Relaxed structures from a DFT study of an adlayer of RuCp on Ru(10-11)

They can include metastable forms and reference structures, such as a clean host or a free molecule. Learned potentials proposed many of the starting structures, and made any amorphous part.

A slab (C5H5Ru57), relaxed in rev-vdW-DF2 with the first 28 atoms held:
67
Lattice="9.7555 0 0 -4.8777 9.4871 0 0 0 25" pbc="T T F"
Ru 3.493 0 6
Ru 8.371 1.355 6
Ru 3.493 2.711 6
Ru -1.385 4.066 6
Ru 3.493 5.421 6
Ru -1.385 6.777 6
Ru 3.493 8.132 6
Ru 0.866 0 6.343
Ru 5.743 1.355 6.343
Ru 0.866 2.711 6.343
Ru 5.744 4.066 6.343
Ru 0.866 5.421 6.343
Ru 5.744 6.777 6.343
Ru 0.866 8.132 6.343
Ru 7.241 0 8.058
Ru 2.363 1.355 8.058
Ru 7.241 2.711 8.058
Ru 2.363 4.066 8.058
Ru -2.515 5.421 8.058
Ru 2.363 6.777 8.058
Ru -2.515 8.132 8.058
Ru 4.614 0 8.401
Ru -0.264 1.355 8.401
Ru 4.614 2.711 8.401
Ru -0.264 4.066 8.401
Ru 4.614 5.421 8.401
Ru -0.264 6.777 8.401
Ru 4.614 8.132 8.401
Ru 1.237 0 10.124
Ru 6.105 1.369 10.149
Ru 6.104 4.068 10.147
Ru 1.235 5.435 10.125
Ru 1.231 2.716 10.163
Ru 6.093 6.78 10.151
Ru 1.217 8.145 10.151
Ru 8.358 0.014 10.489
Ru 3.478 1.358 10.483
Ru 8.356 2.716 10.503
Ru 3.478 4.074 10.482
Ru -1.399 5.415 10.491
Ru 3.472 6.793 10.483
Ru -1.404 8.128 10.484
Ru 4.996 -0.001 12.143
Ru 5.029 2.715 12.141
Ru 4.993 5.432 12.144
Ru 0.129 6.782 12.142
Ru 5.01 8.14 12.145
Ru 0.141 1.374 12.197
Ru 0.143 4.056 12.199
Ru 2.329 0.009 12.419
Ru 2.389 2.718 12.435
Ru 2.326 5.428 12.42
Ru -2.546 6.791 12.422
Ru 2.335 8.129 12.424
Ru 7.232 1.274 12.486
Ru 7.229 4.157 12.484
Ru -1.184 2.717 13.997
H 0.839 1.318 15.735
H 0.895 4.02 15.74
C -0.022 1.974 15.828
C 0.007 3.401 15.83
C 8.37 1.557 15.934
C -1.339 3.873 15.94
H 8.016 0.53 15.954
C 7.554 2.732 16.008
H -1.65 4.913 15.965
H 6.471 2.753 16.091

A slab (C5H5Ru57), relaxed in rev-vdW-DF2 with the first 28 atoms held:
67
Lattice="9.7555 0 0 -4.8777 9.4871 0 0 0 25" pbc="T T F"
Ru 3.493 0 6
Ru 8.371 1.355 6
Ru 3.493 2.711 6
Ru -1.385 4.066 6
Ru 3.493 5.421 6
Ru -1.385 6.777 6
Ru 3.493 8.132 6
Ru 0.866 0 6.343
Ru 5.743 1.355 6.343
Ru 0.866 2.711 6.343
Ru 5.744 4.066 6.343
Ru 0.866 5.421 6.343
Ru 5.744 6.777 6.343
Ru 0.866 8.132 6.343
Ru 7.241 0 8.058
Ru 2.363 1.355 8.058
Ru 7.241 2.711 8.058
Ru 2.363 4.066 8.058
Ru -2.515 5.421 8.058
Ru 2.363 6.777 8.058
Ru -2.515 8.132 8.058
Ru 4.614 0 8.401
Ru -0.264 1.355 8.401
Ru 4.614 2.711 8.401
Ru -0.264 4.066 8.401
Ru 4.614 5.421 8.401
Ru -0.264 6.777 8.401
Ru 4.614 8.132 8.401
Ru 1.237 0 10.124
Ru 6.105 1.369 10.15
Ru 6.103 4.068 10.147
Ru 1.236 5.436 10.123
Ru 1.231 2.716 10.163
Ru 6.093 6.78 10.151
Ru 1.217 8.145 10.151
Ru 8.358 0.014 10.489
Ru 3.478 1.359 10.484
Ru 8.356 2.717 10.503
Ru 3.478 4.074 10.482
Ru -1.399 5.415 10.492
Ru 3.472 6.793 10.483
Ru -1.404 8.128 10.484
Ru 4.996 -0.001 12.143
Ru 5.029 2.715 12.141
Ru 4.994 5.431 12.145
Ru 0.129 6.782 12.142
Ru 5.011 8.14 12.145
Ru 0.137 1.372 12.196
Ru 0.146 4.058 12.199
Ru 2.33 0.009 12.419
Ru 2.389 2.716 12.435
Ru 2.327 5.429 12.419
Ru -2.546 6.79 12.423
Ru 2.335 8.129 12.424
Ru 7.231 1.276 12.484
Ru 7.229 4.154 12.487
Ru -1.171 2.732 13.996
H 1.187 3.458 15.715
H 0.41 0.867 15.752
C -0.244 1.731 15.839
C 0.166 3.098 15.813
C -1.005 3.914 15.92
H -1.027 5.001 15.922
H 7.472 0.802 15.993
C 8.088 1.697 15.955
C 7.616 3.047 16.01
H 6.579 3.359 16.096

A slab (C10H10Ru58), relaxed in rev-vdW-DF2 with the first 28 atoms held:
78
Lattice="9.7555 0 0 -4.8777 9.4871 0 0 0 25" pbc="T T F"
Ru 3.493 0 6
Ru 8.371 1.355 6
Ru 3.493 2.711 6
Ru -1.385 4.066 6
Ru 3.493 5.421 6
Ru -1.385 6.777 6
Ru 3.493 8.132 6
Ru 0.866 0 6.343
Ru 5.743 1.355 6.343
Ru 0.866 2.711 6.343
Ru 5.744 4.066 6.343
Ru 0.866 5.421 6.343
Ru 5.744 6.777 6.343
Ru 0.866 8.132 6.343
Ru 7.241 0 8.058
Ru 2.363 1.355 8.058
Ru 7.241 2.711 8.058
Ru 2.363 4.066 8.058
Ru -2.515 5.421 8.058
Ru 2.363 6.777 8.058
Ru -2.515 8.132 8.058
Ru 4.614 0 8.401
Ru -0.264 1.355 8.401
Ru 4.614 2.711 8.401
Ru -0.264 4.066 8.401
Ru 4.614 5.421 8.401
Ru -0.264 6.777 8.401
Ru 4.614 8.132 8.401
Ru 6.117 1.373 10.12
Ru 6.094 4.073 10.148
Ru 1.246 5.428 10.1
Ru 6.095 6.783 10.146
Ru -3.635 9.479 10.12
Ru 1.22 2.716 10.158
Ru 1.222 8.141 10.159
Ru 8.36 0.015 10.48
Ru 3.48 1.35 10.484
Ru 8.35 2.729 10.499
Ru 3.474 4.065 10.478
Ru -1.396 5.425 10.501
Ru 3.474 6.789 10.479
Ru -1.403 8.125 10.499
Ru 5.025 2.713 12.132
Ru 4.984 5.422 12.144
Ru 5.031 8.138 12.135
Ru 0.122 1.377 12.174
Ru 0.129 4.055 12.207
Ru 0.131 6.799 12.201
Ru 0.122 9.472 12.179
Ru 2.375 2.729 12.424
Ru 2.308 5.429 12.41
Ru 2.381 8.13 12.425
Ru 2.348 0.096 12.465
Ru 7.226 1.27 12.467
Ru 7.22 4.127 12.496
Ru -2.538 6.721 12.494
Ru -1.175 2.691 14.005
Ru -1.187 8.149 14.004
H 1.221 1.704 15.52
H 1.231 8.942 15.602
H 8.723 0.205 15.663
H 3.959 1.1 15.716
C 0.218 2.072 15.719
C 3.941 0.017 15.818
C 8.781 1.284 15.785
C 0.2 8.637 15.762
C -0.141 3.438 15.909
H 0.551 4.275 15.886
H 0.37 6.409 15.89
C -0.257 7.295 15.915
C 7.683 2.171 16.019
C -2.098 8.692 16.008
H 6.639 1.887 16.123
C -1.557 3.503 16.09
C -1.679 7.327 16.061
H -3.123 9.04 16.098
H -2.338 6.474 16.191
H -2.145 4.399 16.258

A slab (C10H10Ru58), relaxed in rev-vdW-DF2 with the first 28 atoms held:
78
Lattice="9.7555 0 0 -4.8777 9.4871 0 0 0 25" pbc="T T F"
Ru 3.493 0 6
Ru 8.371 1.355 6
Ru 3.493 2.711 6
Ru -1.385 4.066 6
Ru 3.493 5.421 6
Ru -1.385 6.777 6
Ru 3.493 8.132 6
Ru 0.866 0 6.343
Ru 5.743 1.355 6.343
Ru 0.866 2.711 6.343
Ru 5.744 4.066 6.343
Ru 0.866 5.421 6.343
Ru 5.744 6.777 6.343
Ru 0.866 8.132 6.343
Ru 7.241 0 8.058
Ru 2.363 1.355 8.058
Ru 7.241 2.711 8.058
Ru 2.363 4.066 8.058
Ru -2.515 5.421 8.058
Ru 2.363 6.777 8.058
Ru -2.515 8.132 8.058
Ru 4.614 0 8.401
Ru -0.264 1.355 8.401
Ru 4.614 2.711 8.401
Ru -0.264 4.066 8.401
Ru 4.614 5.421 8.401
Ru -0.264 6.777 8.401
Ru 4.614 8.132 8.401
Ru 6.115 1.374 10.12
Ru 6.096 4.074 10.148
Ru 1.246 5.428 10.1
Ru 6.094 6.784 10.146
Ru -3.634 9.48 10.119
Ru 1.22 2.716 10.158
Ru 1.223 8.141 10.158
Ru 8.36 0.016 10.48
Ru 3.48 1.351 10.483
Ru 8.35 2.727 10.5
Ru 3.475 4.066 10.478
Ru -1.396 5.426 10.501
Ru 3.474 6.789 10.479
Ru -1.403 8.124 10.498
Ru 5.025 2.714 12.132
Ru 4.984 5.425 12.144
Ru 5.03 8.139 12.134
Ru 0.124 1.378 12.179
Ru 0.128 4.057 12.204
Ru 0.133 6.8 12.203
Ru 0.121 9.474 12.173
Ru 2.374 2.731 12.424
Ru 2.308 5.429 12.41
Ru 2.381 8.132 12.425
Ru 2.348 0.098 12.462
Ru 7.227 1.272 12.47
Ru 7.219 4.13 12.491
Ru -2.536 6.725 12.501
Ru -1.178 2.688 14.003
Ru -1.182 8.15 14.007
H 1.235 9.109 15.517
H 3.908 1.19 15.597
H 1.224 1.841 15.593
C 0.22 8.774 15.716
C 3.931 0.114 15.751
H 8.765 0.288 15.777
C 8.793 1.373 15.848
C 0.208 2.19 15.757
H 0.472 4.41 15.818
C -0.192 3.554 15.88
C -0.184 7.426 15.939
C 7.667 2.238 16.027
C -1.611 3.586 16.042
H 0.478 6.566 15.951
C -2.075 8.757 16
H 6.63 1.932 16.135
C -1.603 7.412 16.11
H -3.11 9.074 16.09
H -2.23 4.47 16.15
H -2.224 6.544 16.304

A slab (C10H10Ru58), relaxed in rev-vdW-DF2 with the first 28 atoms held:
78
Lattice="9.7555 0 0 -4.8777 9.4871 0 0 0 25" pbc="T T F"
Ru 3.493 0 6
Ru 8.371 1.355 6
Ru 3.493 2.711 6
Ru -1.385 4.066 6
Ru 3.493 5.421 6
Ru -1.385 6.777 6
Ru 3.493 8.132 6
Ru 0.866 0 6.343
Ru 5.743 1.355 6.343
Ru 0.866 2.711 6.343
Ru 5.744 4.066 6.343
Ru 0.866 5.421 6.343
Ru 5.744 6.777 6.343
Ru 0.866 8.132 6.343
Ru 7.241 0 8.058
Ru 2.363 1.355 8.058
Ru 7.241 2.711 8.058
Ru 2.363 4.066 8.058
Ru -2.515 5.421 8.058
Ru 2.363 6.777 8.058
Ru -2.515 8.132 8.058
Ru 4.614 0 8.401
Ru -0.264 1.355 8.401
Ru 4.614 2.711 8.401
Ru -0.264 4.066 8.401
Ru 4.614 5.421 8.401
Ru -0.264 6.777 8.401
Ru 4.614 8.132 8.401
Ru 6.115 1.374 10.12
Ru 6.096 4.074 10.148
Ru 1.246 5.428 10.1
Ru 6.093 6.785 10.146
Ru -3.634 9.48 10.119
Ru 1.219 2.716 10.158
Ru 1.223 8.142 10.158
Ru 8.36 0.017 10.48
Ru 3.48 1.352 10.483
Ru 8.35 2.728 10.5
Ru 3.474 4.066 10.478
Ru -1.396 5.427 10.501
Ru 3.474 6.79 10.479
Ru -1.403 8.124 10.498
Ru 5.025 2.714 12.132
Ru 4.984 5.425 12.144
Ru 5.03 8.139 12.135
Ru 0.123 1.379 12.18
Ru 0.128 4.057 12.205
Ru 0.133 6.8 12.203
Ru 0.121 9.475 12.172
Ru 2.374 2.732 12.424
Ru 2.308 5.43 12.41
Ru 2.381 8.132 12.424
Ru 2.347 0.098 12.463
Ru 7.227 1.272 12.47
Ru 7.218 4.132 12.491
Ru -2.536 6.727 12.501
Ru -1.182 2.693 14.004
Ru -1.181 8.152 14.006
H 1.235 9.14 15.499
H 3.889 1.194 15.598
H 1.229 1.905 15.611
C 0.226 8.794 15.705
C 3.926 0.118 15.75
H 8.812 0.291 15.768
C 8.81 1.376 15.845
C 0.202 2.226 15.767
H 0.403 4.453 15.841
C -0.237 3.577 15.893
H 0.516 6.59 15.936
C -0.159 7.44 15.93
C 7.66 2.208 16.02
C -1.658 3.569 16.044
C -2.067 8.746 16.006
H 6.631 1.875 16.12
C -1.577 7.407 16.111
H -3.105 9.051 16.103
H 7.452 4.433 16.155
H -2.183 6.529 16.307

A slab (C10H10Ru58), relaxed in rev-vdW-DF2 with the first 28 atoms held:
78
Lattice="9.7555 0 0 -4.8777 9.4871 0 0 0 25" pbc="T T F"
Ru 3.493 0 6
Ru 8.371 1.355 6
Ru 3.493 2.711 6
Ru -1.385 4.066 6
Ru 3.493 5.421 6
Ru -1.385 6.777 6
Ru 3.493 8.132 6
Ru 0.866 0 6.343
Ru 5.743 1.355 6.343
Ru 0.866 2.711 6.343
Ru 5.744 4.066 6.343
Ru 0.866 5.421 6.343
Ru 5.744 6.777 6.343
Ru 0.866 8.132 6.343
Ru 7.241 0 8.058
Ru 2.363 1.355 8.058
Ru 7.241 2.711 8.058
Ru 2.363 4.066 8.058
Ru -2.515 5.421 8.058
Ru 2.363 6.777 8.058
Ru -2.515 8.132 8.058
Ru 4.614 0 8.401
Ru -0.264 1.355 8.401
Ru 4.614 2.711 8.401
Ru -0.264 4.066 8.401
Ru 4.614 5.421 8.401
Ru -0.264 6.777 8.401
Ru 4.614 8.132 8.401
Ru 1.246 0.006 10.1
Ru 6.096 1.361 10.146
Ru 6.12 4.058 10.12
Ru 1.24 5.439 10.119
Ru 1.216 8.138 10.148
Ru 1.222 2.719 10.158
Ru 6.098 6.781 10.158
Ru 8.36 0.002 10.501
Ru 3.475 1.367 10.479
Ru 8.352 2.704 10.498
Ru 3.483 4.08 10.479
Ru -1.397 5.415 10.485
Ru 3.472 6.796 10.5
Ru -1.403 8.131 10.478
Ru 4.984 -0.001 12.144
Ru 5.031 2.717 12.135
Ru 0.147 6.779 12.132
Ru 0.131 1.377 12.198
Ru 0.124 4.05 12.179
Ru 4.999 5.442 12.172
Ru 5.008 8.12 12.21
Ru 2.308 0.008 12.41
Ru 2.381 2.708 12.424
Ru -2.503 6.795 12.424
Ru 7.217 1.298 12.492
Ru 7.227 4.162 12.467
Ru 2.348 5.336 12.466
Ru 2.343 8.191 12.5
Ru -1.188 2.728 14.002
Ru 3.704 6.755 14.008
H 6.106 5.727 15.493
H 1.226 3.539 15.596
H 3.86 4.219 15.588
C 3.913 5.294 15.746
C 5.102 6.088 15.703
H 0.438 0.979 15.814
C 0.206 3.203 15.759
H -0.964 5.122 15.785
C -0.214 1.845 15.876
C -0.953 4.037 15.851
C 4.738 7.446 15.935
H 5.423 8.288 15.945
C 8.121 1.833 16.035
C 7.665 3.188 16.027
C 2.812 6.168 16.008
H 7.488 0.959 16.139
H 6.632 3.508 16.137
H 1.769 5.878 16.105
C 3.321 7.499 16.121
H 2.729 8.383 16.326

A slab (C15H15Ru59), relaxed in rev-vdW-DF2 with the first 28 atoms held:
89
Lattice="9.7555 0 0 -4.8777 9.4871 0 0 0 25" pbc="T T F"
Ru 3.493 0 6
Ru 8.371 1.355 6
Ru 3.493 2.711 6
Ru -1.385 4.066 6
Ru 3.493 5.421 6
Ru -1.385 6.777 6
Ru 3.493 8.132 6
Ru 0.866 0 6.343
Ru 5.743 1.355 6.343
Ru 0.866 2.711 6.343
Ru 5.744 4.066 6.343
Ru 0.866 5.421 6.343
Ru 5.744 6.777 6.343
Ru 0.866 8.132 6.343
Ru 7.241 0 8.058
Ru 2.363 1.355 8.058
Ru 7.241 2.711 8.058
Ru 2.363 4.066 8.058
Ru -2.515 5.421 8.058
Ru 2.363 6.777 8.058
Ru -2.515 8.132 8.058
Ru 4.614 0 8.401
Ru -0.264 1.355 8.401
Ru 4.614 2.711 8.401
Ru -0.264 4.066 8.401
Ru 4.614 5.421 8.401
Ru -0.264 6.777 8.401
Ru 4.614 8.132 8.401
Ru 1.251 0.003 10.1
Ru 6.109 1.372 10.113
Ru 6.115 4.061 10.115
Ru 1.248 5.43 10.101
Ru 1.213 2.72 10.157
Ru 6.095 6.784 10.155
Ru 1.219 8.138 10.155
Ru 8.363 0.005 10.491
Ru 3.478 1.363 10.479
Ru 8.348 2.715 10.497
Ru 3.477 4.072 10.474
Ru -1.394 5.428 10.493
Ru 3.473 6.794 10.495
Ru -1.404 8.125 10.493
Ru 5.031 2.716 12.123
Ru 0.126 1.386 12.187
Ru 0.113 4.044 12.188
Ru 4.995 5.434 12.156
Ru 0.145 6.805 12.187
Ru 5.02 8.115 12.19
Ru 0.118 9.479 12.154
Ru 2.374 2.72 12.416
Ru 2.331 0.08 12.456
Ru 7.22 1.289 12.471
Ru 7.219 4.146 12.464
Ru 2.329 5.352 12.459
Ru -2.483 6.738 12.517
Ru 2.39 8.184 12.512
Ru -1.228 2.686 14.009
Ru 3.73 6.715 14.019
Ru -1.151 8.205 14.027
H 6.397 6.077 15.119
H 1.456 9.159 15.163
H 4.25 1.375 15.329
H 4.524 4.143 15.364
C 5.388 6.209 15.5
C 0.459 8.907 15.516
C 4.233 0.322 15.599
H 1.184 1.877 15.561
H 0.547 4.493 15.559
C 4.393 5.193 15.615
C 0.195 2.288 15.745
C -0.136 3.675 15.762
H 0.605 6.712 15.934
C 4.805 7.452 15.89
C 0.006 7.615 15.917
H 5.308 8.412 15.878
H 8.652 0.464 15.974
C 8.744 1.545 15.951
C -1.542 3.795 15.975
H -2.099 4.723 16.041
C 7.669 2.478 16.094
C 3.193 5.811 16.07
C -1.778 9.073 16.057
C 3.443 7.208 16.24
H 2.118 0.001 16.262
H 6.626 2.231 16.275
H 2.265 5.293 16.293
C -1.377 7.715 16.253
H -2.003 6.92 16.645
H 2.732 7.939 16.614

A slab (C15H15Ru59), relaxed in rev-vdW-DF2 with the first 28 atoms held:
89
Lattice="9.7555 0 0 -4.8777 9.4871 0 0 0 25" pbc="T T F"
Ru 3.493 0 6
Ru 8.371 1.355 6
Ru 3.493 2.711 6
Ru -1.385 4.066 6
Ru 3.493 5.421 6
Ru -1.385 6.777 6
Ru 3.493 8.132 6
Ru 0.866 0 6.343
Ru 5.743 1.355 6.343
Ru 0.866 2.711 6.343
Ru 5.744 4.066 6.343
Ru 0.866 5.421 6.343
Ru 5.744 6.777 6.343
Ru 0.866 8.132 6.343
Ru 7.241 0 8.058
Ru 2.363 1.355 8.058
Ru 7.241 2.711 8.058
Ru 2.363 4.066 8.058
Ru -2.515 5.421 8.058
Ru 2.363 6.777 8.058
Ru -2.515 8.132 8.058
Ru 4.614 0 8.401
Ru -0.264 1.355 8.401
Ru 4.614 2.711 8.401
Ru -0.264 4.066 8.401
Ru 4.614 5.421 8.401
Ru -0.264 6.777 8.401
Ru 4.614 8.132 8.401
Ru 1.25 0.003 10.098
Ru 6.11 1.371 10.116
Ru 6.114 4.06 10.113
Ru 1.249 5.43 10.1
Ru 1.213 2.719 10.157
Ru 6.095 6.783 10.154
Ru 1.218 8.137 10.156
Ru 8.363 0.003 10.493
Ru 3.477 1.363 10.478
Ru 8.348 2.715 10.498
Ru 3.478 4.072 10.473
Ru -1.395 5.427 10.492
Ru 3.475 6.796 10.496
Ru -1.405 8.125 10.492
Ru 5.031 2.717 12.123
Ru 0.117 1.384 12.189
Ru 0.118 4.045 12.188
Ru 4.995 5.431 12.156
Ru 0.146 6.805 12.184
Ru 5.021 8.115 12.197
Ru 0.116 9.478 12.152
Ru 2.372 2.718 12.415
Ru 2.326 0.083 12.453
Ru 7.217 1.289 12.469
Ru 7.221 4.141 12.468
Ru 2.329 5.355 12.455
Ru -2.485 6.735 12.518
Ru 2.392 8.183 12.517
Ru -1.219 2.715 14.012
Ru 3.746 6.714 14.019
Ru -1.168 8.198 14.022
H 1.467 9.013 15.136
H 6.322 5.791 15.224
H 4.373 1.368 15.272
H 4.258 4.051 15.303
H 1.299 3.228 15.527
C 0.459 8.843 15.505
C 4.29 0.324 15.563
C 4.217 5.1 15.587
C 5.31 6.018 15.552
H 0.22 0.756 15.713
C 0.254 3.001 15.726
C -0.309 1.694 15.841
H -0.722 5.028 15.791
C -0.808 3.95 15.871
C -0.069 7.591 15.936
C 3.057 5.813 16.014
H 0.49 6.665 15.99
C 4.824 7.296 15.955
H 5.415 8.203 16.015
C -1.766 9.152 16.021
C 8.042 1.831 16.057
C 7.732 3.225 16.077
H 2.156 0.147 16.198
H 7.331 1.023 16.2
H 6.747 3.656 16.235
H 2.074 5.377 16.163
C 3.43 7.175 16.241
C -1.449 7.775 16.252
H -2.125 7.02 16.643
H 2.782 7.963 16.61

A slab (C15H15Ru59), relaxed in rev-vdW-DF2 with the first 28 atoms held:
89
Lattice="9.7555 0 0 -4.8777 9.4871 0 0 0 25" pbc="T T F"
Ru 3.493 0 6
Ru 8.371 1.355 6
Ru 3.493 2.711 6
Ru -1.385 4.066 6
Ru 3.493 5.421 6
Ru -1.385 6.777 6
Ru 3.493 8.132 6
Ru 0.866 0 6.343
Ru 5.743 1.355 6.343
Ru 0.866 2.711 6.343
Ru 5.744 4.066 6.343
Ru 0.866 5.421 6.343
Ru 5.744 6.777 6.343
Ru 0.866 8.132 6.343
Ru 7.241 0 8.058
Ru 2.363 1.355 8.058
Ru 7.241 2.711 8.058
Ru 2.363 4.066 8.058
Ru -2.515 5.421 8.058
Ru 2.363 6.777 8.058
Ru -2.515 8.132 8.058
Ru 4.614 0 8.401
Ru -0.264 1.355 8.401
Ru 4.614 2.711 8.401
Ru -0.264 4.066 8.401
Ru 4.614 5.421 8.401
Ru -0.264 6.777 8.401
Ru 4.614 8.132 8.401
Ru 6.128 1.358 10.1
Ru 1.231 2.727 10.113
Ru 1.237 5.416 10.115
Ru 6.125 6.786 10.1
Ru 1.219 0.006 10.155
Ru 6.091 4.075 10.157
Ru 1.217 8.139 10.155
Ru 3.485 1.36 10.491
Ru 8.356 2.718 10.479
Ru 3.471 4.07 10.497
Ru -1.401 5.427 10.473
Ru 3.484 6.783 10.493
Ru -1.405 8.15 10.495
Ru 3.474 9.481 10.493
Ru 0.153 4.072 12.123
Ru 0.118 1.348 12.154
Ru 5.003 2.741 12.188
Ru 4.99 5.4 12.189
Ru 0.117 6.789 12.155
Ru 5.023 8.161 12.187
Ru 0.143 9.47 12.19
Ru 7.251 4.076 12.416
Ru 2.39 0.053 12.513
Ru 7.208 1.436 12.455
Ru 2.342 2.645 12.472
Ru 2.342 5.501 12.464
Ru -2.55 6.708 12.458
Ru 2.395 8.093 12.517
Ru 8.604 0.074 14.026
Ru 3.654 4.043 14.011
Ru -1.148 8.071 14.017
H 1.509 7.398 15.123
H 1.448 1.04 15.174
H -0.642 2.74 15.317
H -0.389 5.485 15.358
C 0.448 0.789 15.521
C 0.5 7.541 15.502
C -0.659 1.687 15.592
H 6.108 3.353 15.555
H 5.32 5.932 15.586
C -0.508 6.536 15.611
C 5.097 3.706 15.741
C 4.686 5.072 15.777
H 5.327 0.253 15.887
H 3.904 1.808 15.943
C 3.935 2.892 15.939
C -0.068 8.788 15.894
C 4.873 8.985 15.925
C 7.962 0.952 16.046
C 3.277 5.108 15.993
H 5.476 8.085 15.954
C 2.809 3.76 16.095
H 2.665 5.999 16.078
C -1.702 7.168 16.063
H 6.979 1.367 16.239
C -1.435 8.563 16.238
H 1.783 3.451 16.273
H -2.638 6.66 16.278
C 3.487 9.082 16.251
H 2.861 8.285 16.64
H -2.137 9.303 16.61

A slab (C15H15Ru59), relaxed in rev-vdW-DF2 with the first 28 atoms held:
89
Lattice="9.7555 0 0 -4.8777 9.4871 0 0 0 25" pbc="T T F"
Ru 3.493 0 6
Ru 8.371 1.355 6
Ru 3.493 2.711 6
Ru -1.385 4.066 6
Ru 3.493 5.421 6
Ru -1.385 6.777 6
Ru 3.493 8.132 6
Ru 0.866 0 6.343
Ru 5.743 1.355 6.343
Ru 0.866 2.711 6.343
Ru 5.744 4.066 6.343
Ru 0.866 5.421 6.343
Ru 5.744 6.777 6.343
Ru 0.866 8.132 6.343
Ru 7.241 0 8.058
Ru 2.363 1.355 8.058
Ru 7.241 2.711 8.058
Ru 2.363 4.066 8.058
Ru -2.515 5.421 8.058
Ru 2.363 6.777 8.058
Ru -2.515 8.132 8.058
Ru 4.614 0 8.401
Ru -0.264 1.355 8.401
Ru 4.614 2.711 8.401
Ru -0.264 4.066 8.401
Ru 4.614 5.421 8.401
Ru -0.264 6.777 8.401
Ru 4.614 8.132 8.401
Ru 1.25 0.003 10.099
Ru 6.11 1.371 10.115
Ru 6.114 4.06 10.113
Ru 1.249 5.431 10.1
Ru 1.213 2.719 10.157
Ru 6.096 6.783 10.154
Ru 1.218 8.137 10.156
Ru 8.364 0.003 10.493
Ru 3.478 1.363 10.478
Ru 8.349 2.715 10.498
Ru 3.478 4.072 10.473
Ru -1.394 5.426 10.492
Ru 3.475 6.795 10.496
Ru -1.406 8.125 10.492
Ru 5.031 2.717 12.123
Ru 0.118 1.385 12.189
Ru 0.12 4.044 12.189
Ru 4.996 5.431 12.156
Ru 0.145 6.805 12.182
Ru 5.021 8.115 12.196
Ru 0.117 9.478 12.152
Ru 2.373 2.718 12.415
Ru 2.327 0.084 12.455
Ru 7.218 1.287 12.468
Ru 7.222 4.143 12.468
Ru 2.331 5.356 12.457
Ru -2.485 6.736 12.516
Ru 2.393 8.181 12.516
Ru -1.224 2.715 14.011
Ru 3.75 6.711 14.021
Ru -1.166 8.198 14.022
H 1.496 8.942 15.109
H 6.337 5.777 15.202
H 4.445 1.338 15.301
H 4.256 4.061 15.337
H 1.242 3.405 15.538
C 5.332 6.021 15.539
C 0.489 8.789 15.49
C 4.343 0.291 15.578
C 4.23 5.115 15.604
H 0.379 0.853 15.677
C 0.221 3.089 15.735
C -0.23 1.738 15.823
H -0.918 5.027 15.841
C -0.917 3.943 15.893
H 0.476 6.599 15.932
C 4.865 7.311 15.93
C -0.059 7.541 15.91
C 8.115 1.752 16.035
C 3.086 5.845 16.043
H 5.463 8.215 15.958
C -1.719 9.138 16.045
C 7.688 3.116 16.081
H 2.217 0.15 16.25
H 7.475 0.884 16.157
H 6.67 3.461 16.242
H 2.103 5.423 16.224
C 3.476 7.206 16.242
C -1.429 7.752 16.25
H -2.117 7.008 16.642
H 2.841 8.003 16.614

A slab (C20H20Ru60), relaxed in rev-vdW-DF2 with the first 28 atoms held:
100
Lattice="9.7555 0 0 -4.8777 9.4871 0 0 0 25" pbc="T T F"
Ru 3.493 0 6
Ru 8.371 1.355 6
Ru 3.493 2.711 6
Ru -1.385 4.066 6
Ru 3.493 5.421 6
Ru -1.385 6.777 6
Ru 3.493 8.132 6
Ru 0.866 0 6.343
Ru 5.743 1.355 6.343
Ru 0.866 2.711 6.343
Ru 5.744 4.066 6.343
Ru 0.866 5.421 6.343
Ru 5.744 6.777 6.343
Ru 0.866 8.132 6.343
Ru 7.241 0 8.058
Ru 2.363 1.355 8.058
Ru 7.241 2.711 8.058
Ru 2.363 4.066 8.058
Ru -2.515 5.421 8.058
Ru 2.363 6.777 8.058
Ru -2.515 8.132 8.058
Ru 4.614 0 8.401
Ru -0.264 1.355 8.401
Ru 4.614 2.711 8.401
Ru -0.264 4.066 8.401
Ru 4.614 5.421 8.401
Ru -0.264 6.777 8.401
Ru 4.614 8.132 8.401
Ru 1.25 0.003 10.095
Ru 6.099 1.367 10.121
Ru 6.119 4.068 10.1
Ru 1.238 5.422 10.092
Ru 1.222 8.13 10.129
Ru 1.223 2.717 10.159
Ru 6.109 6.779 10.151
Ru 8.352 0.003 10.461
Ru 3.489 1.35 10.514
Ru -1.398 2.719 10.488
Ru 3.486 4.061 10.494
Ru -1.391 5.431 10.499
Ru 3.472 6.775 10.484
Ru -1.406 8.15 10.504
Ru 5.021 8.13 12.133
Ru 0.115 1.374 12.158
Ru 5.003 2.696 12.191
Ru 0.127 4.034 12.206
Ru 4.993 5.447 12.17
Ru 0.137 6.797 12.155
Ru 0.114 9.484 12.268
Ru 7.231 1.269 12.431
Ru 7.213 4.139 12.446
Ru 2.387 2.762 12.471
Ru 2.338 5.397 12.462
Ru -2.479 6.75 12.485
Ru 2.388 8.182 12.47
Ru -2.545 9.48 12.512
Ru -1.308 2.675 14.023
Ru 3.839 6.81 14.02
Ru 3.599 1.333 14.21
Ru -0.93 8.141 14.187
H 1.09 2.488 14.758
H -3.131 6.841 14.804
H 0.282 5.468 14.864
H 1.802 7.681 14.876
H 3.096 4.237 14.957
H 5.804 2.372 15.051
C 2.016 2.33 15.31
C 0.033 6.409 15.349
C 5.653 6.867 15.29
H -4.547 9.057 15.292
H 7.451 0.291 15.426
C 0.837 7.589 15.362
C 6.802 2.426 15.473
C 3.064 3.282 15.47
H 5.15 4.717 15.555
C 4.926 8.056 15.595
C 7.673 1.319 15.678
C 4.882 5.749 15.716
C 7.502 3.612 15.842
H 7.094 4.607 15.777
C 2.35 1.206 16.125
C -1.129 6.694 16.116
C 0.165 8.591 16.111
C -0.859 1.823 16.199
C 3.728 7.665 16.247
H 5.438 0.086 16.336
H 1.758 0.311 16.264
C -0.95 3.238 16.285
C 3.678 6.246 16.298
H -1.932 6.02 16.365
H -0.004 1.236 16.501
C 3.933 2.818 16.508
H -0.165 3.905 16.631
C -1.07 8.027 16.565
H 2.87 5.658 16.724
H 2.969 8.323 16.654
C 3.502 1.556 16.9
H 4.795 3.33 16.921
H -1.821 8.489 17.194
H 3.968 0.948 17.67
